Relaxed crystal structures

LaYMn4Si4 (P4/mmm), relaxed in r2SCAN:
{"group": "P4/mmm", "cell": {"a": 4.09, "c": 10.56}, "sites": [["La", "1a", 0, 0, 0], ["Y", "1d", 0.5, 0.5, 0.5], ["Mn", "4i", 0, 0.5, 0.2571], ["Si", "2g", 0, 0, 0.3867], ["Si", "2h", 0.5, 0.5, 0.1218]]}
